Relaxed structures from a DFT study of interstitial H in amorphous In-Zn oxide (In:Zn = 2:1)

They can include metastable forms and reference structures, such as a clean host or a free molecule. Learned potentials proposed many of the starting structures, and made any amorphous part.

A periodic cell (HIn48O96Zn24, charge -1), relaxed in r2SCAN:
169
Lattice="13.0532 0 0 0 13.0532 0 0 0 13.0532" pbc="T T T"
O 9.779 8.908 0.231
Zn 4.317 4.61 0.268
O 0.102 7.882 0.299
In 0.969 12.135 0.344
O 7.013 3.511 0.507
O 5.255 6.258 0.49
Zn 10.199 10.845 0.473
O 4.736 11.438 0.516
O 5.292 0.99 0.695
Zn 6.571 10.607 0.733
In 11.091 0.765 0.792
O 11.979 11.835 0.841
O 9.256 12.779 0.778
O 12.585 5.002 0.996
In 7.374 5.491 1
O 2.511 0.472 1.129
O 2.647 5.513 1.06
O 12.956 1.633 1.161
O 9.486 4.743 1.2
O 3.222 8.958 1.366
Zn 3.777 7.123 1.571
O 3.995 3.215 1.721
O 7.783 7.45 1.657
Zn 5.877 2.586 1.803
Zn 7.959 0.153 2.115
In 13.047 6.963 2.123
In 4.378 12.814 2.124
Zn 8.803 3.099 2.237
In 12.348 3.335 2.269
Zn 9.568 8.405 2.278
O 7.092 11.452 2.292
O 10.523 2.091 2.355
O 1.161 11.535 2.388
O 10.198 10.376 2.493
In 1.024 0.771 2.739
O 11.024 7.196 2.69
O 7.367 1.861 2.842
In 12.214 10.814 2.821
Zn 10.186 5.527 2.904
In 2.691 4.421 2.95
O 6.493 5.291 3.003
O 0.418 8.919 2.99
In 2.444 9.924 3.011
H 4.433 6.927 3.052
In 6.439 7.453 3.343
O 1.082 3.013 3.396
O 1.25 5.946 3.469
O 3.884 11.461 3.584
O 12.269 13.031 3.714
O 11.638 4.48 3.808
O 8.243 8.779 3.811
In 8.557 10.872 3.809
O 9.032 4.258 3.867
O 8.945 12.955 3.931
Zn 10.584 0.947 4.068
O 2.417 0.894 4.171
O 5.204 0.854 4.406
O 5.255 8.699 4.596
Zn 5.237 10.573 4.692
In 7.247 0.738 4.925
O 3.503 3.993 4.936
In 7.305 4.751 4.855
O 12.154 10.376 4.923
O 2.31 9.494 5.044
In 0.031 5.302 5.063
In 0.4 8.697 5.103
O 6.866 11.495 5.059
Zn 4.795 2.563 5.321
Zn 10.275 3.707 5.276
In 1.764 2.407 5.446
O 7.047 6.768 5.36
Zn 12.814 12.239 5.38
In 3.535 12.832 5.441
O 10.164 1.842 5.747
In 8.632 8.156 5.743
O 6.687 2.941 5.885
O 9.277 10.337 5.952
O 0.517 6.975 6.126
O 1.475 12.174 6.306
O 1.212 4.175 6.441
O 11.596 4.625 6.421
O 10.449 7.767 6.535
In 5.381 7.861 6.489
O 4.393 11.29 6.492
O 3.462 1.635 6.607
O 0.149 1.693 6.639
O 8.789 4.819 6.603
In 11.19 10.033 6.783
O 7.95 0.116 6.93
In 3.037 5.058 6.891
In 7.565 10.99 6.93
In 2.346 10.269 7.003
O 11.581 12.284 7.019
O 4.912 5.946 7.206
O 7.189 8.818 7.23
O 0.298 9.463 7.293
In 10.048 0.613 7.437
In 10.406 5.903 7.584
In 7.769 3.471 7.71
O 3.967 8.946 7.714
In 12.582 3.329 7.756
In 0.419 0.064 7.937
Zn 0.643 7.424 8.046
O 2.248 6.265 8.455
O 3.576 3.764 8.634
In 4.707 11.437 8.614
In 3.615 1.7 8.726
O 8.885 2.023 8.663
O 2.671 11.505 8.731
O 5.249 0.47 8.754
O 10.9 9.814 8.806
Zn 5.207 4.987 8.919
O 11.988 6.795 8.855
Zn 7.598 7.93 8.949
O 6.821 11.261 8.866
In 7.335 0.445 8.99
O 10.942 4.215 8.955
O 9.052 6.66 9.138
O 1.693 1.131 9.331
O 11.844 1.418 9.295
O 6.564 3.769 9.333
Zn 12.956 9.833 9.348
In 3.503 7.816 9.385
O 9.325 12.619 9.403
O 0.64 3.869 9.463
O 0.063 11.756 9.547
O 1.503 8.634 9.583
Zn 9.554 10.755 9.839
In 10.566 8.036 9.916
O 5.857 8.152 9.851
In 2.466 4.788 10.17
In 10.255 2.707 10.281
In 12.275 5.312 10.339
O 4.272 5.948 10.334
O 8.572 9.141 10.283
In 2.028 12.318 10.523
In 11.628 12.724 10.646
In 6.635 9.998 10.701
O 4.726 10.979 10.762
In 0.429 2.271 10.885
Zn 8.874 5.67 10.856
O 12.186 8.852 11.013
O 7.052 1.044 11.072
O 8.767 3.803 11.21
O 3.573 0.589 11.279
O 1.053 5.977 11.295
In 6.769 3.167 11.464
O 11.834 3.597 11.599
O 10.732 6.348 11.567
In 1.143 8.13 11.586
O 3.391 8.161 11.582
O 10.294 11.395 11.576
O 0.382 0.311 11.719
In 5.464 7.12 11.689
O 10.457 1.146 11.784
O 4.702 3.396 11.846
In 8.741 12.927 11.793
In 5.383 12.787 11.927
O 1.927 3.331 11.968
O 7.525 6.452 11.992
O 1.864 10.826 12.062
O 7.185 11.566 12.053
O 6.251 9.045 12.618
In 3.734 9.938 12.586
Zn 11.376 8.077 12.677
Zn 8.071 8.164 12.849
In 3.398 1.998 12.9
Zn 10.865 4.773 12.93
Zn 1.161 4.924 12.983

A periodic cell (HIn48O96Zn24, charge -1), relaxed in HSE06:
169
Lattice="13.0532 0 0 0 13.0532 0 0 0 13.0532" pbc="T T T"
O 9.789 8.914 0.239
Zn 4.349 4.594 0.267
O 0.108 7.846 0.294
In 0.946 12.158 0.34
O 6.945 3.552 0.466
O 5.25 6.264 0.454
Zn 10.204 10.851 0.477
O 4.741 11.408 0.482
O 5.272 0.954 0.689
Zn 6.577 10.602 0.708
In 11.079 0.767 0.791
O 9.257 12.78 0.757
O 11.975 11.848 0.852
O 12.592 4.965 1.006
In 7.372 5.491 1.009
O 2.488 0.479 1.123
O 2.662 5.5 1.076
O 12.943 1.603 1.195
O 9.473 4.704 1.206
O 3.203 8.98 1.353
Zn 3.784 7.139 1.527
O 3.987 3.195 1.701
O 7.795 7.437 1.669
Zn 5.884 2.553 1.766
In 4.305 12.763 2.039
Zn 7.965 0.118 2.113
In 0.002 6.967 2.127
Zn 8.819 3.082 2.295
In 12.362 3.316 2.283
Zn 9.592 8.401 2.283
O 7.135 11.405 2.278
O 10.537 2.071 2.367
O 1.154 11.537 2.373
O 10.216 10.377 2.513
O 11.037 7.168 2.666
In 1.017 0.751 2.757
O 7.368 1.835 2.82
In 12.215 10.83 2.838
In 2.688 4.395 2.939
Zn 10.206 5.494 2.893
O 6.523 5.3 3.016
H 4.506 7.015 3.009
O 0.414 8.927 2.998
In 2.43 9.935 2.996
O 1.095 2.992 3.392
In 6.457 7.45 3.354
O 1.241 5.927 3.45
O 3.884 11.483 3.558
O 12.278 13.004 3.739
O 11.654 4.453 3.818
O 8.271 8.763 3.824
In 8.559 10.849 3.811
O 9.044 4.257 3.898
O 8.934 12.932 3.943
Zn 10.584 0.922 4.074
O 2.378 0.873 4.208
O 5.22 0.877 4.507
O 5.287 8.702 4.619
Zn 5.211 10.576 4.69
In 7.235 0.681 4.922
O 3.491 3.998 4.926
In 7.323 4.768 4.868
O 12.151 10.37 4.94
O 2.306 9.549 5.03
In 0.029 5.317 5.051
In 0.421 8.726 5.106
O 6.864 11.469 5.058
Zn 10.284 3.701 5.305
In 1.76 2.416 5.449
Zn 4.812 2.599 5.368
O 7.059 6.769 5.37
Zn 12.821 12.223 5.416
In 3.55 12.863 5.453
O 10.188 1.828 5.751
In 8.621 8.159 5.757
O 6.682 3.018 5.921
O 9.27 10.338 5.973
O 0.49 6.996 6.095
O 1.215 4.196 6.415
O 11.606 4.656 6.423
O 1.467 12.194 6.363
In 5.375 7.863 6.493
O 4.371 11.312 6.503
O 3.443 1.659 6.614
O 8.806 4.824 6.632
O 10.423 7.777 6.563
O 0.161 1.727 6.674
In 11.184 10.024 6.787
O 7.931 0.108 6.922
In 3.033 5.064 6.885
In 7.552 10.979 6.927
In 2.352 10.291 7.008
O 11.562 12.297 7.04
O 4.891 5.955 7.188
O 7.181 8.814 7.229
O 0.315 9.466 7.29
In 10.01 0.6 7.418
In 10.407 5.908 7.592
In 12.599 3.374 7.745
In 7.771 3.49 7.724
O 3.934 8.914 7.692
In 0.386 0.095 7.959
Zn 0.633 7.423 8.027
O 2.241 6.265 8.441
O 8.877 2.019 8.644
O 3.564 3.775 8.629
In 4.701 11.479 8.624
In 3.604 1.722 8.711
O 5.239 0.5 8.759
O 10.924 9.811 8.803
O 6.796 11.268 8.84
O 2.685 11.453 8.774
O 10.955 4.2 8.947
Zn 5.188 5.006 8.91
O 11.987 6.779 8.861
In 7.327 0.442 8.984
Zn 7.611 7.942 8.951
O 9.071 6.671 9.153
O 1.71 1.126 9.332
O 11.868 1.414 9.349
O 6.566 3.811 9.329
In 3.482 7.824 9.378
Zn 12.97 9.846 9.352
O 9.289 12.623 9.395
O 0.643 3.875 9.456
O 1.483 8.61 9.596
O 0.066 11.773 9.559
O 5.864 8.155 9.848
Zn 9.586 10.766 9.835
In 10.577 8.037 9.9
In 2.456 4.803 10.153
In 10.259 2.701 10.273
In 12.264 5.299 10.341
O 4.252 5.969 10.326
O 8.577 9.166 10.257
In 2.028 12.333 10.521
In 6.64 10 10.69
In 11.652 12.742 10.675
O 4.748 10.982 10.757
In 0.426 2.281 10.87
Zn 8.879 5.663 10.868
O 12.175 8.83 11.015
O 7.052 1.044 11.061
O 8.758 3.785 11.174
O 3.575 0.565 11.301
O 1.044 5.953 11.293
In 6.758 3.168 11.439
O 11.832 3.59 11.585
O 10.739 6.328 11.575
In 1.123 8.084 11.575
O 3.374 8.175 11.569
O 10.312 11.42 11.564
O 0.388 0.334 11.724
In 5.477 7.128 11.67
O 10.447 1.153 11.791
O 4.693 3.376 11.825
In 8.746 12.93 11.775
In 5.391 12.78 11.91
O 1.922 3.319 11.955
O 7.529 6.448 11.998
O 7.191 11.576 12.029
O 1.865 10.877 12.07
O 6.283 9.037 12.594
In 3.699 9.945 12.56
Zn 11.373 8.054 12.675
In 3.396 1.998 12.879
Zn 10.875 4.761 12.943
Zn 8.079 8.15 12.866
Zn 1.174 4.909 12.991

A periodic cell (HIn48O96Zn24, charge +1), relaxed in r2SCAN:
169
Lattice="13.0532 0 0 0 13.0532 0 0 0 13.0532" pbc="T T T"
O 9.929 8.808 0.118
Zn 4.729 4.516 0.203
Zn 11.239 7.347 0.169
O 0.068 7.832 0.343
In 0.945 12.252 0.326
O 6.688 3.756 0.456
O 5.088 6.337 0.515
O 4.746 11.494 0.603
Zn 6.478 10.595 0.694
O 12.003 11.637 0.693
In 11.074 0.624 0.772
O 5.25 1.04 0.768
O 9.144 13.046 0.767
Zn 3.388 7.227 0.871
O 12.499 4.868 0.966
O 2.462 0.551 1.113
In 7.44 5.588 1.067
O 12.919 1.457 1.174
O 9.422 4.657 1.22
O 2.231 5.744 1.226
O 3.318 9.032 1.407
O 3.96 3.352 1.645
O 7.877 7.569 1.639
H 8.504 11.193 1.576
Zn 5.867 2.599 1.837
In 0.3 6.841 2.123
O 7.65 11.23 2.055
Zn 8.043 0.298 2.22
O 11.109 7.125 2.222
Zn 9.657 8.505 2.25
In 4.195 12.929 2.18
In 12.332 3.256 2.281
O 10.553 2.042 2.395
Zn 8.9 3.107 2.402
O 1.172 11.529 2.372
O 10.256 10.343 2.623
In 0.999 0.72 2.815
Zn 10.285 5.534 2.841
In 12.258 10.698 2.75
O 7.367 1.978 2.892
In 2.659 4.427 2.944
O 6.464 5.506 3.035
O 0.511 8.839 3
In 2.475 9.933 3.046
O 1.075 2.953 3.371
In 6.671 7.599 3.403
O 3.935 11.458 3.598
O 1.317 5.919 3.693
O 12.253 12.968 3.708
O 11.651 4.487 3.82
O 9.035 4.402 3.898
O 8.417 8.743 3.929
In 8.802 10.855 4.031
O 8.943 12.984 3.965
O 2.592 0.906 4.051
Zn 10.637 0.946 4.124
O 5.277 0.872 4.461
O 5.187 8.605 4.481
Zn 5.247 10.5 4.695
O 3.499 3.967 4.916
In 7.287 4.841 4.884
O 12.183 10.272 4.911
O 6.921 11.387 4.949
In 7.293 0.817 4.999
In 0.466 8.634 5.121
O 2.375 9.444 5.066
In 0.004 5.264 5.163
Zn 10.235 3.766 5.326
Zn 12.82 12.12 5.341
In 1.821 2.4 5.407
Zn 4.818 2.585 5.352
O 7.048 6.829 5.449
In 3.593 12.824 5.45
O 10.097 1.871 5.745
O 6.697 3.029 5.91
In 8.658 8.142 5.902
O 9.289 10.344 6.112
O 0.44 6.958 6.219
O 1.54 12.144 6.202
O 0.184 1.664 6.547
O 1.23 4.128 6.479
O 11.585 4.588 6.497
O 10.524 7.751 6.539
In 5.341 7.863 6.477
O 4.499 11.279 6.505
O 3.47 1.619 6.608
O 8.817 4.909 6.623
In 11.255 9.981 6.818
O 7.916 0.108 6.913
In 3.01 5.075 6.911
In 7.471 11.01 6.919
In 2.379 10.256 7.004
O 11.615 12.248 6.965
O 4.888 5.94 7.183
O 7.131 8.85 7.268
O 0.355 9.466 7.332
In 10.091 0.625 7.436
In 7.778 3.579 7.732
In 10.454 5.95 7.673
O 3.933 8.912 7.727
In 0.485 0.036 7.829
In 12.575 3.243 7.77
Zn 0.621 7.444 8.114
O 2.232 6.287 8.494
In 4.7 11.511 8.645
In 3.594 1.738 8.732
O 8.803 2.063 8.662
O 3.605 3.799 8.654
O 2.668 11.565 8.689
O 5.247 0.531 8.781
O 10.922 9.734 8.835
Zn 5.196 5.06 8.939
O 6.804 11.301 8.89
In 7.341 0.466 8.982
O 11.704 1.441 9.043
O 10.905 4.25 9
O 11.984 6.87 9.008
Zn 7.593 7.958 8.99
O 9.067 6.715 9.216
O 1.663 1.155 9.295
O 9.349 12.627 9.261
O 6.714 4.064 9.417
In 3.47 7.838 9.449
Zn 12.941 9.868 9.372
O 0.629 3.848 9.467
O 0.067 11.798 9.47
O 1.485 8.664 9.678
Zn 9.517 10.761 9.668
O 5.824 8.186 9.871
In 10.211 2.688 10.24
In 2.454 4.816 10.178
In 10.572 8.069 10.162
O 8.551 9.189 10.313
In 12.257 5.273 10.367
O 4.251 5.998 10.378
In 1.994 12.345 10.496
In 11.584 12.791 10.461
In 6.608 10.037 10.701
Zn 8.807 5.634 10.837
O 4.688 11.004 10.801
In 0.462 2.281 10.9
O 7.07 1.056 11.077
O 12.145 9.117 11.177
O 3.541 0.592 11.302
O 1.015 5.977 11.306
In 6.796 3.175 11.421
O 8.836 3.787 11.369
O 10.289 11.429 11.393
O 0.326 0.334 11.642
O 11.83 3.503 11.567
O 10.716 6.254 11.635
In 1.017 8.143 11.629
O 10.463 1.103 11.698
O 4.697 3.33 11.706
In 5.508 7.146 11.704
O 3.316 8.141 11.781
In 8.748 12.878 11.815
O 1.927 3.361 11.973
In 5.373 12.851 11.96
O 7.533 6.466 12.052
O 1.84 10.911 12.07
O 7.136 11.598 12.068
O 6.289 9.034 12.601
In 3.682 10.041 12.59
Zn 11.167 10.209 12.605
Zn 8.148 8.247 12.79
In 3.384 2.054 12.878
Zn 10.715 4.477 12.871
Zn 1.075 4.867 12.958

A periodic cell (HIn48O96Zn24, charge +1), relaxed in HSE06:
169
Lattice="13.0532 0 0 0 13.0532 0 0 0 13.0532" pbc="T T T"
O 9.931 8.813 0.139
Zn 4.74 4.519 0.215
Zn 11.254 7.367 0.156
O 0.096 7.789 0.334
In 0.92 12.288 0.324
O 6.691 3.763 0.454
O 5.072 6.352 0.484
O 4.758 11.467 0.562
O 9.141 0.006 0.744
Zn 6.501 10.601 0.659
O 11.996 11.647 0.697
In 11.063 0.623 0.768
O 5.238 1.012 0.76
Zn 3.384 7.239 0.864
O 12.502 4.815 0.969
O 2.454 0.56 1.114
In 7.456 5.577 1.077
O 12.909 1.416 1.198
O 9.424 4.636 1.223
O 2.233 5.747 1.239
O 3.287 9.054 1.387
O 3.952 3.35 1.635
H 8.524 11.158 1.592
O 7.89 7.548 1.659
Zn 5.876 2.574 1.808
O 7.664 11.21 2.047
In 0.302 6.856 2.133
In 4.17 12.859 2.091
Zn 8.062 0.273 2.22
O 11.129 7.106 2.218
In 12.339 3.232 2.298
Zn 9.682 8.497 2.259
O 10.563 2.023 2.403
Zn 8.904 3.089 2.426
O 1.164 11.539 2.358
O 10.265 10.342 2.654
In 1 0.707 2.83
Zn 10.308 5.502 2.831
In 12.254 10.73 2.768
O 7.364 1.945 2.885
In 2.647 4.414 2.939
O 6.492 5.514 3.043
O 0.504 8.856 3
In 2.457 9.948 3.024
O 1.081 2.94 3.361
In 6.694 7.588 3.42
O 3.933 11.474 3.569
O 1.296 5.903 3.677
O 12.266 12.947 3.73
O 11.662 4.463 3.828
O 9.044 4.389 3.913
O 8.428 8.734 3.941
In 8.797 10.837 4.042
O 8.934 12.96 3.977
O 2.539 0.9 4.106
Zn 10.636 0.924 4.135
O 5.278 0.88 4.536
O 5.222 8.603 4.492
Zn 5.22 10.505 4.702
O 3.486 3.972 4.906
In 7.307 4.844 4.89
O 12.183 10.271 4.925
In 7.271 0.746 4.999
O 2.371 9.492 5.045
O 6.917 11.37 4.966
In 0.484 8.664 5.116
In 13.049 5.275 5.158
Zn 10.24 3.753 5.346
In 1.814 2.415 5.415
Zn 4.824 2.607 5.38
Zn 12.828 12.111 5.374
O 7.064 6.82 5.458
In 3.592 12.848 5.456
O 10.142 1.854 5.764
O 6.685 3.087 5.931
In 8.652 8.144 5.908
O 9.29 10.342 6.118
O 0.397 6.985 6.18
O 1.538 12.156 6.254
O 1.229 4.151 6.461
O 11.591 4.605 6.502
In 5.345 7.854 6.476
O 4.462 11.295 6.508
O 3.458 1.64 6.614
O 0.2 1.69 6.583
O 8.826 4.899 6.647
O 10.492 7.758 6.579
In 11.256 9.976 6.819
O 7.914 0.1 6.912
In 3.008 5.075 6.904
In 7.483 11.001 6.927
In 2.389 10.27 7.004
O 11.606 12.25 6.984
O 4.868 5.947 7.173
O 7.129 8.845 7.261
O 0.372 9.47 7.326
In 10.085 0.627 7.451
In 7.764 3.585 7.738
In 10.446 5.944 7.678
O 3.91 8.876 7.699
In 0.463 0.056 7.845
In 12.571 3.261 7.767
Zn 0.607 7.444 8.085
O 2.222 6.289 8.474
In 4.696 11.546 8.65
In 3.588 1.758 8.713
O 8.787 2.066 8.653
O 3.583 3.808 8.654
O 2.682 11.511 8.733
O 5.237 0.553 8.786
O 10.951 9.74 8.833
Zn 5.177 5.068 8.937
O 6.78 11.305 8.867
In 7.334 0.47 8.972
O 11.682 1.43 9.04
O 10.912 4.239 8.993
O 11.981 6.852 9.005
Zn 7.606 7.968 8.991
O 9.083 6.722 9.233
O 1.68 1.153 9.297
O 9.315 12.633 9.263
O 6.685 4.053 9.402
In 3.452 7.842 9.433
Zn 12.96 9.886 9.372
O 0.625 3.845 9.458
O 0.072 11.82 9.485
O 1.468 8.645 9.682
Zn 9.55 10.774 9.669
O 5.833 8.187 9.873
In 10.586 8.069 10.128
In 10.204 2.69 10.231
In 2.436 4.837 10.153
O 8.561 9.212 10.286
In 12.244 5.261 10.36
O 4.229 6.021 10.367
In 2 12.37 10.495
In 11.603 12.821 10.475
In 6.616 10.038 10.689
O 4.71 11.008 10.798
In 0.476 2.304 10.903
Zn 8.824 5.643 10.866
O 7.068 1.058 11.066
O 12.13 9.089 11.186
O 3.548 0.585 11.325
O 8.816 3.777 11.331
O 1 5.957 11.293
In 6.792 3.175 11.409
O 10.312 11.459 11.383
O 11.83 3.495 11.545
O 0.326 0.37 11.637
O 10.727 6.243 11.641
In 1.001 8.104 11.61
O 10.458 1.113 11.695
O 4.715 3.323 11.719
In 5.513 7.156 11.692
O 3.299 8.164 11.76
In 8.752 12.891 11.796
In 5.382 12.848 11.935
O 1.94 3.364 11.965
O 7.147 11.609 12.037
O 7.527 6.455 12.068
O 1.846 10.975 12.079
O 6.326 9.032 12.58
In 3.652 10.051 12.562
Zn 11.153 10.217 12.597
Zn 8.153 8.225 12.814
In 3.396 2.06 12.871
Zn 10.754 4.484 12.889
Zn 1.086 4.871 12.966

A periodic cell (HIn48O96Zn24, charge +1), relaxed in r2SCAN:
169
Lattice="13.0532 0 0 0 13.0532 0 0 0 13.0532" pbc="T T T"
Zn 4.542 4.514 0.298
O 6.672 3.667 0.429
O 0.294 7.734 0.372
In 0.94 12.126 0.355
O 5.227 6.316 0.555
Zn 10.228 10.998 0.588
O 4.713 11.426 0.566
O 5.251 0.96 0.706
In 11.103 0.842 0.825
Zn 6.532 10.588 0.757
O 12.588 4.893 0.86
O 11.984 11.891 0.938
O 9.255 12.824 0.856
O 2.684 5.368 0.981
In 7.397 5.508 0.978
Zn 3.416 7.122 0.975
O 2.414 0.506 1.089
O 9.411 4.587 1.149
O 12.96 1.674 1.211
O 3.345 8.925 1.438
O 7.961 7.491 1.614
O 4.015 3.13 1.733
Zn 5.913 2.483 1.802
O 10.968 7.188 1.818
In 4.162 12.865 2.09
Zn 7.92 0.021 2.207
In 0.036 6.766 2.182
In 12.373 3.406 2.314
Zn 8.886 3.064 2.377
Zn 9.636 8.406 2.37
O 7.121 11.223 2.417
O 1.222 11.445 2.385
O 10.623 2.139 2.501
O 10.245 10.3 2.464
Zn 10.185 5.6 2.677
In 1.001 0.769 2.786
O 7.442 1.838 2.799
In 12.3 10.718 2.832
In 2.75 4.314 2.943
O 6.551 5.427 3.008
O 0.378 8.777 3.049
In 2.493 9.842 3.057
In 6.705 7.52 3.335
O 1.031 2.987 3.511
O 11.902 5.127 3.462
O 1.505 5.921 3.497
O 3.976 11.422 3.544
O 12.315 12.969 3.744
O 9.161 4.379 3.884
O 8.453 8.732 3.914
Zn 5.674 10.579 3.929
O 9.021 12.925 3.936
In 8.765 10.843 3.976
O 2.583 0.827 4.065
Zn 10.675 0.911 4.143
O 5.313 8.695 4.314
O 5.344 0.836 4.482
O 3.556 3.91 4.934
In 7.352 4.806 4.862
O 12.128 10.317 4.93
In 7.359 0.72 5.009
O 6.951 11.459 5.032
In 0.186 5.246 5.053
O 2.345 9.434 5.059
In 0.426 8.66 5.172
Zn 4.869 2.528 5.355
Zn 10.133 3.677 5.412
O 7.084 6.814 5.386
Zn 12.872 12.15 5.39
In 3.709 12.724 5.403
In 1.864 2.293 5.462
O 10.098 1.795 5.78
O 6.763 2.992 5.876
In 8.661 8.144 5.914
O 9.261 10.313 6.101
O 0.576 6.912 6.157
O 11.642 4.528 6.271
In 5.33 7.92 6.337
O 1.553 12.123 6.264
O 1.272 4.081 6.444
O 10.538 7.739 6.522
O 3.525 1.535 6.602
O 0.199 1.599 6.607
O 8.837 4.827 6.608
O 4.498 11.281 6.637
In 11.23 10.017 6.848
In 3.059 5.051 6.864
O 7.973 0.056 6.975
In 2.436 10.253 7.004
In 7.408 10.958 6.952
O 11.616 12.233 7.015
O 4.926 5.967 7.099
O 7.11 8.809 7.253
O 0.335 9.436 7.317
In 10.101 0.574 7.51
In 10.514 5.874 7.549
O 3.898 8.794 7.618
In 12.618 3.257 7.693
In 7.781 3.498 7.728
In 0.48 13.02 7.917
Zn 0.699 7.394 8.067
O 2.271 6.212 8.466
O 3.639 3.759 8.591
In 3.594 1.706 8.714
O 8.85 2.014 8.672
In 4.684 11.562 8.707
Zn 5.221 5.064 8.838
O 2.64 11.464 8.774
O 5.275 0.55 8.851
O 10.964 4.17 8.869
O 12.031 6.754 8.854
O 10.935 9.757 8.872
O 6.821 11.292 8.937
In 7.364 0.429 9.023
Zn 7.572 7.904 8.98
O 9.073 6.657 9.113
O 11.763 1.359 9.22
O 1.684 1.087 9.32
O 0.66 3.8 9.41
O 6.645 3.958 9.35
In 3.525 7.769 9.375
Zn 12.982 9.782 9.41
O 9.385 12.609 9.433
O 1.55 8.607 9.63
O 0.034 11.716 9.562
Zn 9.54 10.732 9.8
O 5.829 8.166 9.875
In 10.61 7.96 9.957
In 10.239 2.678 10.248
In 2.512 4.718 10.156
In 12.308 5.236 10.301
O 4.294 5.948 10.322
O 8.559 9.133 10.3
In 1.985 12.288 10.553
In 11.577 12.69 10.628
In 6.624 10.006 10.721
In 0.414 2.214 10.832
Zn 8.848 5.619 10.8
O 4.713 10.963 10.809
O 7.06 1.041 11.107
O 12.172 8.75 11.121
O 8.771 3.763 11.248
O 1.074 5.904 11.243
O 3.543 0.529 11.306
In 6.723 3.176 11.398
O 11.816 3.518 11.52
O 10.734 6.256 11.561
In 1.127 8.041 11.591
O 10.248 11.359 11.625
O 0.323 0.282 11.718
O 4.628 3.376 11.726
In 5.474 7.094 11.698
O 10.448 1.12 11.809
O 3.382 8.072 11.756
O 1.901 3.262 11.901
In 8.726 12.931 11.855
O 7.535 6.432 11.991
In 5.37 12.781 11.957
H 9.882 9.528 12.054
O 1.841 10.806 12.096
O 7.174 11.566 12.124
O 6.265 9.028 12.628
In 3.709 9.946 12.602
In 3.368 2.009 12.844
Zn 8.053 8.162 12.804
Zn 10.825 4.643 12.867
Zn 1.173 4.832 12.917
Zn 11.458 7.742 12.875
O 9.805 9.036 12.895
